Relaxed structures from a DFT study of Fe on Ga's site at the As core of the 90° Shockley partial in GaAs (F-43m)

They can include metastable forms and reference structures, such as a clean host or a free molecule. Learned potentials proposed many of the starting structures, and made any amorphous part.

The defect in the dipole's cell (As288FeGa287, charge -2, net moment 3 μB), relaxed in r2SCAN:
576
Lattice="19.6274 -19.6999 0.0151 21.968 19.6999 -0.0305 0 0 16.0337" pbc="T T T"
Ga 22.719 -15.996 0.01
As 15.68 -13.53 0.009
As 22.623 -13.539 0.007
Ga 17.997 -12.711 0.01
As 10.982 -10.245 0.017
As 17.969 -10.249 0.008
As 24.879 -10.235 0.001
Ga 20.287 -9.433 0.006
As 20.323 -6.975 0.007
As 27.204 -6.987 0.003
Ga 22.64 -6.151 0.005
Ga 29.508 -6.183 0.023
Ga 8.595 -6.114 0.015
Ga 15.702 -6.136 0
As 36.219 -3.788 -0.009
As 8.501 -3.657 0.016
As 22.759 -3.694 0.003
As 29.567 -3.739 0.026
Ga 3.808 -2.865 0.013
Ga 18.19 -2.867 0.002
Ga 25.081 -2.861 0.002
As 18.531 -0.423 0.002
Ga 1.105 0.415 0.021
As 35.44 2.833 0.009
As 21.149 2.869 -0.001
As 14.361 3.002 -0.008
Ga 23.487 3.699 0.001
Ga 37.742 3.706 -0.017
Ga 16.645 3.752 0.002
As 30.607 6.109 0.019
As 16.713 6.187 0.007
As 23.591 6.157 0
Ga 19.008 6.991 0
Ga 25.926 6.966 0.005
Ga 32.94 6.963 -0.001
As 12.133 9.415 -0.01
As 19.025 9.437 0.003
As 25.952 9.432 -0.002
Ga 14.429 10.216 0.027
Ga 21.323 10.264 -0.006
Ga 28.277 10.26 0.008
As 21.28 12.719 -0.01
As 28.246 12.726 -0.008
Ga 16.681 13.475 -0.009
Ga 23.583 13.542 -0.013
As 23.472 15.998 -0.023
Ga 18.838 16.804 -0.022
As 3.448 -0.414 0.078
Ga 7.908 0.4 0.057
Ga 30.637 3.615 0.112
As 14.398 12.652 0.071
Ga 31.873 -2.947 0.21
Ga 13.886 0.62 0.271
As 32.311 -0.564 0.749
Ga 11.643 0.612 1.303
As 34.703 -0.6 1.744
Ga 12.177 -6.047 1.942
As 12.239 -3.564 1.851
Ga 24.328 0.415 1.946
As 10.97 2.934 1.895
Ga 8.704 7.017 1.946
As 16.976 -16.818 2.009
Ga 19.276 -15.989 2.014
As 19.167 -13.535 2.011
As 26.047 -13.504 1.989
Ga 14.473 -12.731 2.014
Ga 21.471 -12.717 2.009
As 21.437 -10.262 2.008
As 28.307 -10.253 1.99
As 14.472 -10.249 2.008
Ga 30.616 -9.493 2.004
Ga 9.818 -9.387 2.027
Ga 16.803 -9.426 2.014
Ga 23.738 -9.434 2.008
As 30.604 -7.07 2.014
As 16.841 -6.959 2.019
As 23.765 -6.985 2.007
As 9.828 -6.893 2.015
Ga 26.069 -6.173 2.004
Ga 19.177 -6.149 2.013
As 5.024 -3.669 2.025
As 19.304 -3.69 2.019
As 26.157 -3.728 2.002
Ga 35.094 -3.002 2.007
Ga 21.643 -2.857 2.006
Ga 28.448 -2.902 2.014
Ga 14.683 -2.806 1.98
As 28.859 -0.501 1.981
As 21.966 -0.411 1.991
Ga 17.5 0.411 2.034
Ga 39.266 0.425 1.973
As 4.238 2.873 1.998
As 17.72 2.869 2.006
As 24.652 2.865 1.992
Ga 27.041 3.649 2.003
Ga 34.114 3.599 2.003
Ga 20.027 3.696 2.006
Ga 6.491 3.756 1.96
Ga 13.214 3.823 1.97
As 27.1 6.128 2.001
As 34.119 6.098 1.99
As 13.272 6.241 2.002
As 20.133 6.152 2.004
Ga 29.451 6.938 2.035
Ga 15.577 6.989 2.011
Ga 22.444 6.982 2.004
As 15.581 9.423 2.026
As 22.475 9.442 2.001
As 29.466 9.431 2.01
Ga 17.871 10.245 2.008
Ga 24.792 10.267 2
As 17.828 12.69 2.005
As 24.762 12.73 1.994
Ga 20.112 13.527 1.995
Ga 27.079 13.57 1.999
As 20.001 15.979 1.982
Ga 22.279 16.816 1.979
As 21.958 19.273 1.983
Ga 32.884 -6.263 2.113
Ga 7.343 -2.79 2.063
As 15.209 -0.397 2.061
Ga 4.648 0.424 2.065
As 31.772 2.723 2.097
As 32.841 -3.842 2.238
As 7.032 -0.336 2.202
Fe 31.05 0.404 2.478
As 11.754 -0.359 3.633
Ga 35.682 0.402 3.84
Ga 11.19 -2.747 3.912
As 38.082 -0.425 3.924
Ga 27.672 0.361 3.899
Ga 9.858 3.805 3.924
As 9.847 6.236 3.942
As 20.437 -16.824 4.016
Ga 22.727 -15.995 4.02
As 15.675 -13.545 4.012
As 22.618 -13.544 4.014
Ga 17.993 -12.721 4.014
Ga 24.909 -12.719 4.008
As 10.982 -10.259 4.025
As 17.97 -10.26 4.012
As 24.866 -10.274 4.009
Ga 27.161 -9.47 4
Ga 13.303 -9.385 4.003
Ga 20.288 -9.441 4.012
As 20.325 -6.984 4.012
As 27.16 -7.04 4.008
As 13.322 -6.895 3.983
Ga 29.466 -6.303 4.015
Ga 22.639 -6.153 4.009
Ga 15.679 -6.107 4.021
Ga 8.673 -5.999 4.026
As 29.452 -3.899 4.003
As 36.232 -3.764 4.025
As 22.757 -3.701 4.007
As 15.775 -3.64 4.031
As 8.698 -3.491 4.03
Ga 3.781 -2.877 4.017
Ga 25.074 -2.874 4.002
Ga 18.159 -2.848 4.02
As 3.443 -0.421 4.016
As 25.347 -0.428 3.985
Ga 1.124 0.419 3.994
Ga 14.053 0.398 4.047
Ga 20.869 0.418 4.027
As 28.181 2.801 4.019
As 14.287 2.871 3.957
As 21.162 2.869 4.006
As 35.408 2.855 3.977
As 7.574 3 3.989
Ga 16.584 3.684 4.003
Ga 23.501 3.694 3.997
Ga 37.735 3.691 3.975
As 16.684 6.139 4.012
As 23.604 6.159 4.001
Ga 32.938 6.943 3.998
Ga 12.138 7.023 4.004
Ga 18.985 6.961 4.007
Ga 25.94 6.978 3.999
As 12.129 9.448 4.01
As 19.012 9.413 4.007
As 25.974 9.453 4
Ga 14.438 10.207 4.036
Ga 21.311 10.25 4.004
Ga 28.305 10.299 4.006
As 21.271 12.705 3.999
As 28.307 12.786 3.997
Ga 16.683 13.492 4.017
Ga 23.571 13.531 3.995
As 23.454 15.986 3.986
Ga 18.844 16.825 3.98
As 18.518 -0.406 4.079
Ga 30.626 3.571 4.069
As 30.603 6.082 4.061
As 14.417 12.633 4.072
Ga 31.655 -2.975 4.242
Ga 8.07 0.611 4.289
As 31.15 -0.587 4.668
Ga 10.309 0.602 5.327
As 28.851 -0.609 5.805
As 34.779 -0.476 5.912
Ga 39.253 0.416 5.927
As 10.942 2.925 5.906
As 16.957 -16.826 6.013
Ga 19.265 -15.999 6.019
As 19.16 -13.542 6.021
As 26.045 -13.502 6.026
Ga 14.5 -12.709 6.014
Ga 21.466 -12.724 6.02
As 21.43 -10.268 6.019
As 28.31 -10.257 6.003
As 14.482 -10.237 6.004
Ga 30.611 -9.473 6.031
Ga 9.818 -9.393 6.027
Ga 16.812 -9.425 6.014
Ga 23.732 -9.442 6.011
As 16.851 -6.965 6.01
As 23.754 -6.995 6.016
As 30.603 -7.048 6.038
As 9.827 -6.9 6.028
Ga 19.185 -6.153 6.014
Ga 26.059 -6.196 6.013
Ga 12.173 -6.05 6.007
As 26.125 -3.756 6.017
As 4.998 -3.699 6.013
As 19.312 -3.698 6.011
As 12.226 -3.562 6.005
Ga 28.421 -2.997 5.99
Ga 21.65 -2.866 6.013
Ga 35.069 -2.934 6.009
Ga 7.304 -2.81 6.013
As 21.98 -0.42 6.023
Ga 24.303 0.429 6.001
As 4.233 2.878 6.013
As 17.699 2.865 6.013
As 24.635 2.876 6.009
Ga 13.233 3.716 5.971
Ga 20.02 3.684 6.006
Ga 27.007 3.679 5.986
Ga 34.225 3.669 6.023
Ga 6.497 3.758 6.019
As 20.128 6.145 6.01
As 27.087 6.148 6.011
As 34.151 6.142 6.003
As 13.258 6.165 5.991
Ga 8.71 7.006 5.964
Ga 15.557 6.963 6.017
Ga 22.442 6.971 6.004
Ga 29.433 6.963 6.033
As 15.574 9.404 6.036
As 22.472 9.431 6.006
As 29.459 9.447 6.018
Ga 17.869 10.224 6.011
Ga 24.788 10.253 6.003
As 17.837 12.668 6.008
As 24.752 12.714 5.998
Ga 20.114 13.53 6.001
Ga 27.066 13.546 5.995
As 20.004 15.986 5.987
Ga 22.285 16.825 5.99
As 21.981 19.285 5.969
Ga 32.899 -6.275 6.089
Ga 14.638 -2.779 6.058
As 6.749 -0.4 6.094
Ga 4.469 0.414 6.054
Ga 17.322 0.42 6.074
As 31.91 2.796 6.129
As 32.858 -3.851 6.157
As 14.928 -0.329 6.199
Ga 32.509 0.379 6.41
As 10.198 -0.385 7.636
Ga 10.812 -2.773 7.912
Ga 27.879 0.392 7.884
Ga 35.918 0.38 7.874
Ga 9.873 3.774 7.926
As 20.431 -16.825 8.026
Ga 22.72 -15.996 8.026
As 15.676 -13.535 8.024
As 22.624 -13.538 8.024
Ga 17.995 -12.713 8.027
Ga 24.906 -12.677 8.017
As 10.979 -10.256 8.035
As 17.967 -10.251 8.024
As 24.879 -10.234 8.017
Ga 13.31 -9.418 8.012
Ga 20.286 -9.435 8.023
Ga 27.184 -9.431 8.007
As 20.321 -6.976 8.025
As 27.203 -6.987 8.018
As 13.352 -6.943 7.989
Ga 22.639 -6.152 8.022
Ga 29.509 -6.191 8.036
Ga 8.594 -6.115 8.032
Ga 15.7 -6.14 8.017
As 36.222 -3.792 7.999
As 8.501 -3.657 8.033
As 15.828 -3.683 8.013
As 22.758 -3.694 8.023
As 29.561 -3.741 8.029
Ga 3.808 -2.865 8.03
Ga 18.188 -2.868 8.02
Ga 25.079 -2.862 8.013
As 18.53 -0.424 8.021
As 25.48 -0.421 7.959
As 38.224 -0.436 7.964
Ga 1.109 0.415 8.039
Ga 20.853 0.419 8.006
As 28.187 2.84 7.985
As 35.442 2.821 8.013
As 7.63 2.881 7.998
As 21.149 2.869 8.015
As 14.361 3.002 8.008
Ga 23.487 3.7 8.01
Ga 37.748 3.704 8.001
Ga 16.645 3.752 8.018
As 30.602 6.094 8.037
As 9.842 6.207 7.962
As 16.713 6.187 8.022
As 23.589 6.158 8.015
Ga 32.937 6.948 8.008
Ga 12.14 6.984 7.993
Ga 19.009 6.99 8.016
Ga 25.924 6.966 8.015
As 12.134 9.413 8.004
As 19.025 9.437 8.019
As 25.951 9.431 8.013
Ga 14.431 10.209 8.042
Ga 21.323 10.263 8.01
Ga 28.276 10.258 8.022
As 21.281 12.718 8.006
As 28.246 12.725 8.008
Ga 16.684 13.469 8.006
Ga 23.583 13.541 8.004
As 23.473 15.997 7.994
Ga 18.843 16.799 7.994
As 3.45 -0.414 8.096
Ga 7.908 0.4 8.073
Ga 30.596 3.598 8.075
As 14.402 12.644 8.081
Ga 31.875 -3.012 8.222
Ga 13.886 0.62 8.287
As 32.434 -0.626 8.725
Ga 11.643 0.611 9.319
As 34.723 -0.616 9.764
As 12.238 -3.566 9.868
As 10.971 2.933 9.912
As 16.981 -16.818 10.025
Ga 19.283 -15.987 10.031
As 19.169 -13.533 10.028
As 26.047 -13.505 10.005
Ga 14.466 -12.75 10.03
Ga 21.474 -12.715 10.026
As 14.464 -10.264 10.024
As 21.439 -10.259 10.024
As 28.307 -10.256 10.007
Ga 30.617 -9.503 10.02
Ga 9.817 -9.392 10.043
Ga 16.797 -9.435 10.031
Ga 23.742 -9.43 10.025
As 30.606 -7.079 10.027
As 16.837 -6.965 10.036
As 23.77 -6.98 10.024
As 9.827 -6.897 10.031
Ga 19.175 -6.153 10.03
Ga 26.077 -6.169 10.02
Ga 12.176 -6.049 9.959
As 5.024 -3.669 10.042
As 19.301 -3.693 10.037
As 26.167 -3.715 10.018
Ga 35.104 -3.034 10.023
Ga 21.64 -2.859 10.024
Ga 28.477 -2.928 10.032
Ga 14.681 -2.808 9.996
As 28.777 -0.472 9.967
As 21.961 -0.411 10.012
Ga 24.318 0.421 9.962
Ga 39.269 0.427 9.987
As 4.239 2.873 10.015
As 17.72 2.869 10.023
As 24.642 2.869 10.009
Ga 34.148 3.559 10.019
Ga 20.027 3.696 10.023
Ga 27.024 3.658 10.015
Ga 6.492 3.755 9.977
Ga 13.214 3.822 9.986
As 27.093 6.132 10.018
As 34.099 6.068 10.007
As 13.272 6.239 10.019
As 20.133 6.152 10.021
Ga 29.444 6.935 10.049
Ga 8.705 7.014 9.963
Ga 15.578 6.986 10.028
Ga 22.444 6.982 10.02
As 15.582 9.42 10.042
As 22.475 9.442 10.018
As 29.464 9.428 10.026
Ga 17.872 10.242 10.025
Ga 24.792 10.266 10.017
As 17.83 12.688 10.022
As 24.762 12.729 10.011
Ga 20.115 13.524 10.012
Ga 27.079 13.57 10.015
As 20.002 15.976 9.999
Ga 22.281 16.815 9.996
As 21.959 19.273 10
Ga 32.892 -6.299 10.13
Ga 7.344 -2.79 10.079
As 15.207 -0.398 10.077
Ga 4.65 0.424 10.082
Ga 17.498 0.412 10.05
As 31.704 2.763 10.141
As 32.853 -3.874 10.249
As 7.033 -0.336 10.219
Ga 31.036 0.376 10.457
As 11.753 -0.359 11.649
Ga 11.189 -2.747 11.929
As 38.081 -0.429 11.933
Ga 27.661 0.389 11.944
Ga 35.691 0.406 11.903
Ga 9.859 3.804 11.941
As 20.44 -16.824 12.033
Ga 22.73 -15.995 12.037
As 15.674 -13.545 12.03
As 22.619 -13.544 12.031
Ga 17.995 -12.72 12.03
Ga 24.91 -12.719 12.025
As 10.98 -10.263 12.04
As 17.97 -10.26 12.029
As 24.866 -10.274 12.026
Ga 27.162 -9.472 12.017
Ga 13.302 -9.389 12.021
Ga 20.289 -9.44 12.028
As 20.327 -6.983 12.028
As 27.159 -7.041 12.025
As 13.321 -6.898 11.999
Ga 29.47 -6.325 12.032
Ga 22.642 -6.152 12.026
Ga 15.677 -6.109 12.038
Ga 8.672 -5.999 12.042
As 29.459 -3.915 12.024
As 36.233 -3.767 12.05
As 22.762 -3.698 12.024
As 15.773 -3.642 12.048
As 8.698 -3.491 12.046
Ga 3.782 -2.877 12.034
Ga 25.081 -2.873 12.022
Ga 18.156 -2.849 12.037
As 3.445 -0.421 12.033
As 25.348 -0.421 12
Ga 1.126 0.42 12.01
Ga 20.864 0.419 12.046
As 28.157 2.821 12.047
As 14.287 2.871 11.974
As 21.16 2.87 12.024
As 35.415 2.853 12.009
As 7.575 3 12.006
Ga 16.584 3.684 12.02
Ga 23.499 3.698 12.019
Ga 37.747 3.694 11.992
As 16.684 6.139 12.03
As 9.848 6.235 11.959
As 23.602 6.161 12.02
Ga 32.94 6.938 12.023
Ga 12.139 7.02 12.021
Ga 18.985 6.961 12.024
Ga 25.937 6.978 12.023
As 12.13 9.445 12.028
As 19.012 9.413 12.025
As 25.974 9.452 12.018
Ga 21.311 10.249 12.022
Ga 28.304 10.301 12.022
As 21.271 12.705 12.017
As 28.306 12.787 12.013
Ga 16.686 13.486 12.035
Ga 23.572 13.53 12.012
As 23.455 15.985 12.002
Ga 18.847 16.818 11.997
As 18.515 -0.406 12.096
Ga 14.052 0.398 12.064
As 30.597 6.093 12.082
Ga 14.44 10.198 12.055
As 14.421 12.623 12.096
Ga 30.585 3.599 12.151
Ga 31.673 -3.039 12.254
Ga 8.071 0.61 12.306
As 31.162 -0.638 12.769
Ga 10.309 0.602 13.344
As 28.87 -0.615 13.81
As 34.775 -0.475 13.948
Ga 39.252 0.418 13.947
As 10.942 2.925 13.923
As 16.959 -16.824 14.031
Ga 19.267 -15.998 14.035
As 19.161 -13.541 14.037
As 26.045 -13.503 14.043
Ga 14.502 -12.706 14.035
Ga 21.468 -12.723 14.037
As 21.432 -10.266 14.035
As 28.31 -10.258 14.02
As 14.483 -10.235 14.021
Ga 30.611 -9.476 14.048
Ga 9.818 -9.391 14.044
Ga 16.813 -9.424 14.032
Ga 23.734 -9.44 14.028
As 16.852 -6.964 14.027
As 23.757 -6.991 14.032
As 9.827 -6.898 14.043
Ga 19.186 -6.152 14.031
Ga 26.064 -6.194 14.033
Ga 12.173 -6.049 14.023
As 26.133 -3.751 14.035
As 4.998 -3.699 14.03
As 19.313 -3.697 14.027
As 12.226 -3.562 14.021
Ga 28.439 -3.017 14.018
Ga 21.651 -2.864 14.029
Ga 35.069 -2.933 14.035
Ga 7.304 -2.81 14.03
As 21.981 -0.418 14.037
Ga 24.305 0.431 14.027
As 4.234 2.878 14.03
As 17.698 2.865 14.031
As 24.633 2.877 14.031
Ga 13.233 3.716 13.988
Ga 20.019 3.685 14.025
Ga 27.004 3.677 14.042
Ga 6.498 3.757 14.036
As 20.127 6.146 14.028
As 27.087 6.148 14.033
As 34.152 6.147 14.026
As 13.258 6.165 14.01
Ga 8.71 7.006 13.981
Ga 15.557 6.962 14.036
Ga 22.442 6.972 14.025
As 22.472 9.432 14.024
As 29.458 9.453 14.033
Ga 17.869 10.224 14.029
Ga 24.789 10.253 14.022
As 17.837 12.668 14.029
As 24.752 12.714 14.015
Ga 20.114 13.53 14.019
Ga 27.067 13.547 14.012
As 20.003 15.987 14.007
Ga 22.285 16.825 14.006
As 21.979 19.285 13.981
As 30.603 -7.051 14.06
Ga 32.898 -6.277 14.109
Ga 14.637 -2.778 14.074
As 6.749 -0.4 14.111
Ga 4.469 0.414 14.071
Ga 17.32 0.42 14.092
Ga 34.226 3.674 14.054
Ga 29.43 6.972 14.063
As 15.574 9.403 14.058
As 32.859 -3.852 14.193
As 14.926 -0.329 14.216
As 31.908 2.807 14.158
Ga 32.529 0.403 14.509
As 10.198 -0.385 15.653
Ga 10.812 -2.772 15.929
Ga 35.918 0.387 15.919
Ga 9.873 3.774 15.943
As 20.429 -16.825 16.043
Ga 24.905 -12.677 16.034
Ga 13.314 -9.411 16.03
Ga 27.183 -9.43 16.024
As 13.354 -6.937 16.006
As 15.829 -3.68 16.029
As 25.494 -0.424 15.966
As 38.225 -0.433 15.978
Ga 20.855 0.419 16.023
Ga 27.909 0.38 15.999
As 28.218 2.834 16.014
As 7.63 2.881 16.016
As 9.842 6.208 15.98
Ga 12.14 6.986 16.011
